Relaxed crystal structures

PN5S3F2 (R3m), relaxed in r2SCAN+rVV10:
{"group": "R3m", "cell": {"a": 18.772, "c": 5.027}, "sites": [["P", "9b", 0.0915, 0.9085, 0], ["N", "9b", 0.1668, 0.8332, 0.6404], ["N", "18c", 0.0403, 0.2261, 0.9294], ["N", "18c", 0.1199, 0.3821, 0.0692], ["S", "9b", 0.2084, 0.7916, 0.1779], ["S", "18c", 0.0165, 0.4342, 0.4662], ["F", "9b", 0.0485, 0.9515, 0.8728], ["F", "9b", 0.0774, 0.9226, 0.294]]}

SF4 (P212121), relaxed in r2SCAN+rVV10:
{"group": "P2_12_12_1", "cell": {"a": 6.537, "b": 6.641, "c": 12.787}, "sites": [["S", "4a", 0.2215, 0.0552, 0.4723], ["S", "4a", 0.2301, 0.4255, 0.7351], ["F", "4a", 0.0085, 0.9656, 0.4987], ["F", "4a", 0.0194, 0.9586, 0.7424], ["F", "4a", 0.0115, 0.5763, 0.2139], ["F", "4a", 0.1408, 0.2698, 0.5371], ["F", "4a", 0.1608, 0.0014, 0.0738], ["F", "4a", 0.2182, 0.6028, 0.6556], ["F", "4a", 0.2143, 0.1675, 0.9232], ["F", "4a", 0.2258, 0.4528, 0.3368]]}
